Relaxed structures: C2/m TiO(20-1) on P-3m1 Sb2Te(0001)

3 cells of TiO(20-1) on 5 of Sb2Te(0001), with [010] along [11-20]; the film is strained by +4.5% and −0.7% in the plane and −1.6% along its normal. The learned potential PET-MAD placed the film on the substrate, for up to three pairs of terminations. DFT then relaxed up to 6 Å on each side of the interface, with the rest of the substrate held and the rest of the film rigid, and the same atoms of each slab alone.

The interface (45 O, 30 Sb, 15 Te and 45 Ti atoms), relaxed in r2SCAN+rVV10:
135
Lattice="4.3157 0 0 -2.1579 18.6877 0 0 0 43.2" pbc="T T F"
Sb 0.004 0.003 7.494
Sb 2.162 3.74 7.494
Sb 0.004 7.478 7.494
Sb 2.162 11.215 7.494
Sb 0.004 14.953 7.494
Sb 0.005 2.499 9.009
Sb 2.163 6.237 9.009
Sb 0.005 9.975 9.009
Sb 2.163 13.712 9.009
Sb 0.005 17.45 9.009
Sb 2.154 1.243 11.311
Sb -0.004 4.981 11.311
Sb 2.154 8.718 11.311
Sb -0.004 12.456 11.311
Sb 2.154 16.193 11.311
Sb 0 0 12.825
Sb 2.158 3.737 12.825
Sb 0 7.475 12.825
Sb 2.158 11.213 12.825
Sb 0 14.95 12.825
Te 0 2.492 15.376
Te 2.158 6.229 15.376
Te 0 9.967 15.376
Te 2.158 13.704 15.376
Te 0 17.442 15.376
Sb 2.158 1.246 17.066
Sb 0 4.983 17.066
Sb 2.158 8.721 17.066
Sb 0 12.458 17.066
Sb 2.158 16.196 17.066
Te 2.159 18.627 18.785
Te 2.16 3.734 18.964
Te -0.001 7.531 19.046
Te 0.003 15.008 19.156
Sb 2.159 6.123 20.709
Te 2.166 11.425 20.808
Sb 0.003 2.223 21.009
Sb 0.005 18.587 21.03
Sb 2.163 14.4 21.16
Te -0.001 4.822 22.436
Sb 0.009 10.404 22.509
Te 2.163 17.182 22.655
Te 2.166 7.901 23.64
Te 0.007 14.078 23.619
Te 0.01 1.672 23.919
Ti 0.008 11.909 25.367
O 2.167 11.89 25.401
O 0.01 18.104 25.477
Ti 2.166 18.107 25.483
Ti 2.167 1.437 25.629
Ti 0.008 3.773 25.601
O 2.166 3.751 25.602
O 0.01 5.775 25.577
Ti 2.166 5.847 25.586
Ti 0.008 7.75 25.628
Ti 2.166 9.873 25.606
Ti 2.166 13.899 25.58
Ti 0.009 16.07 25.569
O 0.008 9.854 25.658
O 2.166 16.032 25.657
Ti 0.009 1.437 27.417
Ti 0.008 13.857 27.43
Ti 2.166 7.704 27.504
O 0.009 11.921 27.503
O 2.167 18.144 27.538
O 2.167 1.615 27.578
O 0.009 3.582 27.578
O 2.167 5.722 27.576
O 0.009 7.871 27.603
O 2.167 9.823 27.584
O 2.166 14.047 27.56
O 0.009 15.985 27.556
Ti 2.167 3.741 27.682
Ti 0.009 9.977 27.724
Ti 2.167 16.163 27.718
O 0.01 1.557 29.529
O 0.01 14.017 29.536
Ti 2.167 1.616 29.629
Ti 0.01 3.655 29.595
Ti 2.167 5.717 29.608
O 2.168 7.801 29.595
Ti 0.009 7.851 29.648
Ti 2.167 9.889 29.603
Ti 0.009 11.933 29.592
Ti 2.167 14.069 29.63
Ti 0.009 16.109 29.591
Ti 2.167 18.152 29.594
O 0.01 5.764 29.667
O 2.168 11.988 29.663
O 0.01 18.214 29.66
Ti 2.169 3.622 31.488
Ti 0.011 9.851 31.488
Ti 2.169 16.08 31.488
O 2.165 1.609 31.633
O 0.008 3.716 31.62
O 2.167 5.732 31.624
O 0.007 7.838 31.633
O 2.166 9.945 31.62
O 0.01 11.962 31.624
O 2.165 14.067 31.633
O 0.008 16.174 31.62
O 2.168 18.191 31.624
Ti 0.01 5.825 31.762
Ti 2.167 12.055 31.762
Ti 0.01 18.284 31.762
O 2.165 3.656 33.595
O 0.007 9.885 33.595
O 2.165 16.115 33.595
O 0.008 1.624 33.688
Ti 2.167 1.595 33.683
Ti 0.006 3.741 33.67
Ti 2.166 5.707 33.683
Ti 0.009 7.825 33.683
O 2.166 7.853 33.688
Ti 2.164 9.97 33.67
Ti 0.008 11.937 33.683
O 0.008 14.082 33.688
Ti 2.167 14.054 33.683
Ti 0.006 16.199 33.67
Ti 2.166 18.166 33.683
Ti 0.013 1.748 35.637
Ti 0 5.637 35.571
Ti 2.171 7.977 35.637
Ti 2.158 11.866 35.571
Ti 0.013 14.206 35.637
Ti 0 18.095 35.571
O 2.163 1.486 35.733
O 0.005 3.663 35.713
O 2.168 5.925 35.718
O 0.005 7.715 35.733
O 2.163 9.893 35.713
O 0.01 12.154 35.718
O 2.163 13.944 35.733
O 0.005 16.122 35.713
O 2.168 18.383 35.718

The strained slab of C2/m TiO(20-1) alone (45 O and 45 Ti atoms), relaxed in r2SCAN+rVV10:
90
Lattice="4.3157 0 0 -2.1579 18.6877 0 0 0 24" pbc="T T F"
O 2.173 3.512 6.838
O 0.016 5.651 6.772
O 0.014 9.741 6.837
O 2.174 11.88 6.772
O 2.171 15.97 6.838
O 0.016 18.109 6.772
Ti 0.014 3.552 7.124
Ti 2.175 5.643 7.142
Ti 2.171 9.781 7.124
Ti 0.017 11.872 7.142
Ti 0.012 16.01 7.124
Ti 2.175 18.102 7.142
Ti 2.172 1.43 7.154
Ti 0.014 7.659 7.154
Ti 2.172 13.889 7.154
Ti 0.015 1.418 8.929
Ti 2.173 7.647 8.929
Ti 0.015 13.877 8.929
Ti 2.175 3.629 8.99
Ti 0.018 9.858 8.99
Ti 2.176 16.087 8.99
O 2.174 1.533 9.119
O 0.017 3.563 9.077
O 2.174 5.636 9.084
O 0.016 7.762 9.119
O 2.175 9.792 9.077
O 0.016 11.865 9.084
O 2.173 13.991 9.119
O 0.018 16.021 9.077
O 2.174 18.095 9.084
O 0.017 1.513 11.042
O 2.175 7.742 11.042
O 0.017 13.971 11.042
Ti 2.175 1.557 11.131
Ti 0.017 3.607 11.098
Ti 2.175 5.637 11.09
Ti 0.017 7.787 11.131
Ti 2.175 9.836 11.098
Ti 0.018 11.866 11.09
Ti 2.175 14.016 11.131
Ti 0.018 16.066 11.098
Ti 2.176 18.096 11.09
O 0.017 5.697 11.166
O 2.176 11.926 11.166
O 0.018 18.155 11.166
Ti 2.177 3.559 12.986
Ti 0.019 9.788 12.986
Ti 2.177 16.017 12.986
O 2.173 1.546 13.131
O 0.016 3.653 13.118
O 2.175 5.669 13.122
O 0.015 7.775 13.131
O 2.174 9.882 13.118
O 0.018 11.898 13.122
O 2.173 14.004 13.131
O 0.016 16.111 13.118
O 2.175 18.128 13.122
Ti 0.017 5.762 13.26
Ti 2.175 11.991 13.26
Ti 0.017 18.221 13.26
O 2.173 3.593 15.093
O 0.015 9.822 15.093
O 2.173 16.051 15.093
Ti 2.175 1.532 15.181
O 0.016 1.561 15.186
Ti 0.014 3.677 15.168
Ti 2.174 5.644 15.181
Ti 0.017 7.761 15.181
O 2.174 7.79 15.186
Ti 2.172 9.907 15.168
Ti 0.016 11.873 15.181
O 0.016 14.019 15.186
Ti 2.175 13.991 15.181
Ti 0.014 16.136 15.168
Ti 2.174 18.102 15.181
Ti 0.021 1.684 17.135
Ti 0.008 5.574 17.069
Ti 2.179 7.914 17.135
Ti 2.166 11.803 17.069
Ti 0.021 14.143 17.135
Ti 0.008 18.032 17.069
O 2.171 1.423 17.231
O 0.013 3.6 17.211
O 2.176 5.862 17.216
O 0.013 7.652 17.231
O 2.171 9.829 17.211
O 0.018 12.091 17.216
O 2.171 13.881 17.231
O 0.013 16.058 17.211
O 2.176 18.32 17.216

The interface (45 O, 30 Sb, 15 Te and 45 Ti atoms), relaxed in r2SCAN+rVV10:
135
Lattice="4.3157 0 0 -2.1579 18.6877 0 0 0 43.2" pbc="T T F"
Te 0 2.493 7.619
Te 2.158 6.23 7.619
Te 0 9.968 7.619
Te 2.158 13.705 7.619
Te 0 17.443 7.619
Sb 2.163 1.25 9.298
Sb 0.005 4.988 9.298
Sb 2.163 8.726 9.298
Sb 0.005 12.463 9.298
Sb 2.163 16.201 9.298
Te 0.001 0.002 11.261
Te 2.158 3.739 11.261
Te 0.001 7.477 11.261
Te 2.158 11.214 11.261
Te 0.001 14.952 11.261
Sb 0 2.492 13.18
Sb 2.158 6.229 13.18
Sb 0 9.967 13.18
Sb 2.158 13.704 13.18
Sb 0 17.442 13.18
Te 2.158 1.246 14.871
Te 0 4.983 14.871
Te 2.158 8.721 14.871
Te 0 12.458 14.871
Te 2.158 16.196 14.871
Sb 0 0 17.422
Sb 2.158 3.737 17.422
Sb 0 7.475 17.422
Sb 2.158 11.213 17.422
Sb 0 14.95 17.422
Sb 0.036 2.495 18.883
Sb 2.153 6.193 18.949
Sb -0.024 9.973 18.938
Sb 2.145 13.714 18.957
Sb 0.109 17.46 19.093
Sb 2.292 1.445 20.998
Sb 1.636 8.373 21.221
Sb 2.238 16.366 21.245
Sb 3.407 4.403 21.33
Sb 0.124 0.276 22.495
Sb -0.261 12.636 22.501
Sb -0.568 7.045 22.635
Sb 1.877 10.735 22.918
Sb 0.497 15.996 23.586
Sb 0.593 3.62 23.654
Ti 0.537 1.41 25.345
Ti 0.51 13.832 25.327
O 2.698 1.378 25.357
O 0.763 7.726 25.372
Ti 2.794 11.85 25.424
O 2.666 13.857 25.417
Ti 2.744 3.408 25.469
O 2.762 5.614 25.538
Ti 0.606 5.688 25.472
Ti 2.877 7.697 25.455
Ti 0.748 9.69 25.508
Ti -1.654 15.849 25.484
Ti 0.567 18.052 25.472
O 0.6 11.786 25.603
O -1.594 18.015 25.571
Ti 0.575 3.373 27.325
Ti 2.813 9.647 27.346
O 0.569 1.415 27.417
O 2.744 3.585 27.45
O 0.555 13.882 27.424
Ti 0.548 15.825 27.353
O 0.606 5.514 27.451
O 2.824 7.671 27.467
O 0.649 9.82 27.486
O 2.773 11.743 27.453
O -1.611 16.027 27.466
O 0.562 17.948 27.459
Ti 2.761 5.693 27.593
Ti 0.623 11.926 27.638
Ti -1.587 18.137 27.615
O 0.589 3.516 29.431
O 0.579 15.98 29.448
Ti 0.587 1.433 29.486
Ti 2.753 3.572 29.515
Ti 0.603 5.606 29.485
Ti 2.764 7.672 29.497
Ti 0.603 9.799 29.532
O 2.773 9.754 29.454
Ti 2.773 11.848 29.494
Ti 0.594 13.899 29.489
Ti -1.579 16.023 29.526
Ti 0.574 18.072 29.488
O 2.743 1.487 29.55
O 0.611 7.715 29.556
O -1.565 13.946 29.554
Ti 2.754 5.578 31.379
Ti 0.597 11.807 31.379
Ti -1.561 18.037 31.379
O 0.595 1.46 31.515
O 2.751 3.565 31.524
O 0.594 5.672 31.511
O 2.753 7.689 31.515
O 0.593 9.794 31.524
O 2.752 11.902 31.511
O 0.595 13.918 31.515
O -1.565 16.024 31.524
O 0.594 18.131 31.511
Ti 2.753 1.553 31.653
Ti 0.595 7.782 31.653
Ti -1.563 14.011 31.653
O 2.75 5.613 33.486
O 0.592 11.842 33.486
O -1.565 18.071 33.486
Ti 0.594 1.435 33.574
O 0.594 3.58 33.579
Ti 2.752 3.552 33.574
Ti 0.592 5.697 33.561
Ti 2.751 7.664 33.574
Ti 0.595 9.781 33.574
O 2.752 9.809 33.579
Ti 2.75 11.926 33.561
Ti 0.594 13.893 33.574
Ti -1.563 16.01 33.574
O 0.594 16.039 33.579
Ti 0.592 18.155 33.561
Ti 2.744 1.364 35.462
Ti 0.599 3.704 35.528
Ti 0.586 7.593 35.462
Ti 2.756 9.933 35.528
Ti -1.572 13.822 35.462
Ti 0.599 16.163 35.528
O 0.596 1.652 35.608
O 2.749 3.442 35.623
O 0.591 5.62 35.604
O 2.754 7.881 35.608
O 0.591 9.672 35.623
O 2.749 11.849 35.604
O 0.596 14.111 35.608
O -1.567 15.901 35.623
O 0.591 18.078 35.604

The interface (45 O, 30 Sb, 15 Te and 45 Ti atoms), relaxed in r2SCAN+rVV10:
135
Lattice="4.3157 0 0 -2.1579 18.6877 0 0 0 43.2" pbc="T T F"
Sb 0.004 0.003 7.375
Sb 2.162 3.74 7.375
Sb 0.004 7.478 7.375
Sb 2.162 11.215 7.375
Sb 0.004 14.953 7.375
Sb 0.005 2.499 8.89
Sb 2.163 6.237 8.89
Sb 0.005 9.975 8.89
Sb 2.163 13.712 8.89
Sb 0.005 17.45 8.89
Sb 2.154 1.243 11.192
Sb -0.004 4.981 11.192
Sb 2.154 8.718 11.192
Sb -0.004 12.456 11.192
Sb 2.154 16.193 11.192
Sb 0 0 12.706
Sb 2.158 3.737 12.706
Sb 0 7.475 12.706
Sb 2.158 11.213 12.706
Sb 0 14.95 12.706
Te 0 2.492 15.256
Te 2.158 6.229 15.256
Te 0 9.967 15.256
Te 2.158 13.704 15.256
Te 0 17.442 15.256
Sb 2.158 1.246 16.947
Sb 0 4.983 16.947
Sb 2.158 8.721 16.947
Sb 0 12.458 16.947
Sb 2.158 16.196 16.947
Te 0.033 7.495 18.895
Te 2.157 11.189 18.877
Te -0.103 14.916 18.904
Te 4.308 0.009 18.984
Te 2.214 3.694 19.019
Sb 0.007 2.413 20.83
Sb -0.111 10.008 20.808
Sb 2.133 13.74 20.793
Sb 0.069 17.355 20.848
Sb 2.214 6.299 20.863
Te 2.198 8.761 22.511
Te -0.267 12.463 22.531
Te 2.259 1.057 22.562
Te 0.075 5.21 22.567
Te 2.087 16.069 22.555
Ti 0.466 6.182 25.341
Ti -1.251 12.448 25.347
Ti 2.729 0.026 25.368
O 0.671 0.317 25.423
O 0.669 4.299 25.44
O 2.829 6.555 25.408
O 0.659 8.265 25.414
Ti 2.709 8.61 25.391
O 2.859 10.558 25.369
O 0.72 12.829 25.444
O -1.464 14.517 25.426
Ti 0.837 14.879 25.393
O 0.654 16.816 25.367
O 2.848 2.089 25.497
Ti 0.644 2.371 25.56
O 2.836 0.131 27.396
Ti 0.67 0.175 27.428
Ti 0.651 4.258 27.45
O 0.664 6.388 27.377
Ti 2.805 6.437 27.424
Ti 0.674 8.489 27.423
Ti 2.827 10.46 27.401
Ti 0.695 12.65 27.43
O 2.84 12.604 27.375
Ti -1.469 14.716 27.436
Ti 0.697 16.671 27.405
Ti 2.82 2.27 27.475
O 2.807 4.357 27.539
O 0.678 10.571 27.506
O -1.47 16.792 27.508
Ti 0.663 2.195 29.346
Ti 2.827 8.429 29.337
Ti 0.68 14.654 29.341
O 0.67 0.21 29.471
O 2.823 2.355 29.505
O 0.665 4.297 29.499
O 2.819 6.447 29.471
O 0.671 8.587 29.483
O 2.829 10.519 29.475
O 0.685 12.67 29.472
O -1.479 14.806 29.488
O 0.679 16.742 29.478
Ti 2.822 4.476 29.638
Ti 0.673 10.7 29.615
Ti -1.481 16.924 29.617
O 0.672 2.311 31.434
O 2.83 8.54 31.434
O 0.672 14.769 31.434
Ti 0.678 0.226 31.491
Ti 2.832 2.345 31.526
Ti 0.666 4.401 31.51
Ti 2.836 6.455 31.491
Ti 0.674 8.574 31.526
Ti 2.824 10.63 31.51
Ti 0.678 12.685 31.491
Ti -1.484 14.803 31.526
Ti 0.666 16.86 31.51
O 2.832 0.258 31.566
O 0.674 6.488 31.566
O 2.832 12.717 31.566
O 0.667 0.221 33.524
O 2.824 2.323 33.54
O 0.671 4.402 33.535
O 2.825 6.45 33.524
O 0.666 8.553 33.54
O 2.829 10.631 33.535
O 0.667 12.679 33.524
O -1.492 14.782 33.54
O 0.671 16.86 33.535
Ti 2.83 4.342 33.603
Ti 0.672 10.571 33.603
Ti -1.486 16.8 33.603
Ti 2.828 0.31 33.679
Ti 0.67 6.539 33.679
Ti 2.828 12.768 33.679
Ti 0.657 0.288 35.507
Ti 2.819 2.282 35.497
Ti 0.661 4.354 35.496
Ti 2.815 6.517 35.507
Ti 0.661 8.511 35.497
Ti 2.819 10.583 35.496
Ti 0.657 12.746 35.507
Ti -1.496 14.74 35.497
Ti 0.661 16.812 35.496
O 0.669 2.298 35.84
O 2.824 4.422 35.799
O 2.827 8.527 35.84
O 0.667 10.651 35.799
O 0.669 14.756 35.84
O -1.491 16.881 35.799

The strained slab of C2/m TiO(20-1) alone (45 O and 45 Ti atoms), relaxed in r2SCAN+rVV10:
90
Lattice="4.3157 0 0 -2.1579 18.6877 0 0 0 24" pbc="T T F"
O 0.664 0.218 6.77
O 2.819 1.962 6.792
O 0.663 4.236 6.77
O 2.816 6.448 6.77
O 0.659 8.192 6.792
O 2.818 10.465 6.77
O 0.663 12.677 6.77
O -1.499 14.421 6.792
O 0.66 16.695 6.771
Ti 0.665 6.151 6.875
Ti 2.806 12.38 6.874
Ti 0.644 18.609 6.874
Ti 0.666 2.295 6.968
Ti 2.824 8.524 6.967
Ti 0.668 14.753 6.968
Ti 0.667 0.108 8.811
O 2.826 0.061 8.847
Ti 2.82 2.19 8.842
Ti 0.663 4.164 8.816
O 0.664 6.291 8.847
Ti 2.822 6.336 8.811
Ti 0.661 8.419 8.842
Ti 2.821 10.393 8.816
O 2.824 12.52 8.847
Ti 0.666 12.567 8.811
Ti -1.496 14.649 8.842
Ti 0.663 16.623 8.816
O 2.822 4.271 8.929
O 0.663 10.5 8.929
O -1.494 16.729 8.929
Ti 0.664 2.113 10.73
Ti 2.822 8.343 10.729
Ti 0.664 14.572 10.73
O 0.665 0.135 10.867
O 2.822 2.281 10.887
O 0.663 4.196 10.883
O 2.822 6.364 10.867
O 0.663 8.511 10.886
O 2.821 10.425 10.883
O 0.665 12.593 10.867
O -1.494 14.74 10.887
O 0.663 16.655 10.883
Ti 2.822 4.394 11.041
Ti 0.663 10.623 11.04
Ti -1.494 16.852 11.04
O 0.664 2.225 12.831
O 2.822 8.455 12.831
O 0.664 14.684 12.831
Ti 0.67 0.141 12.887
Ti 2.824 2.26 12.922
Ti 0.658 4.316 12.906
Ti 2.828 6.37 12.887
Ti 0.666 8.489 12.922
Ti 2.816 10.545 12.906
Ti 0.67 12.6 12.887
Ti -1.492 14.718 12.922
Ti 0.658 16.775 12.906
O 2.824 0.173 12.962
O 0.667 6.402 12.962
O 2.824 12.632 12.962
O 0.659 0.136 14.921
O 2.816 2.238 14.937
O 0.663 4.316 14.932
O 2.817 6.365 14.921
O 0.658 8.467 14.937
O 2.821 10.546 14.932
O 0.659 12.594 14.921
O -1.5 14.697 14.937
O 0.663 16.775 14.932
Ti 2.822 4.257 14.999
Ti 0.665 10.486 14.999
Ti -1.493 16.715 14.999
Ti 2.82 0.225 15.075
Ti 0.662 6.454 15.075
Ti 2.82 12.683 15.075
Ti 0.649 0.203 16.903
Ti 2.811 2.197 16.893
Ti 0.653 4.269 16.892
Ti 2.807 6.432 16.903
Ti 0.653 8.426 16.893
Ti 2.811 10.498 16.892
Ti 0.649 12.661 16.903
Ti -1.504 14.655 16.893
Ti 0.653 16.727 16.892
O 0.662 2.213 17.236
O 2.817 4.337 17.195
O 2.82 8.442 17.236
O 0.659 10.566 17.195
O 0.662 14.671 17.236
O -1.499 16.795 17.195
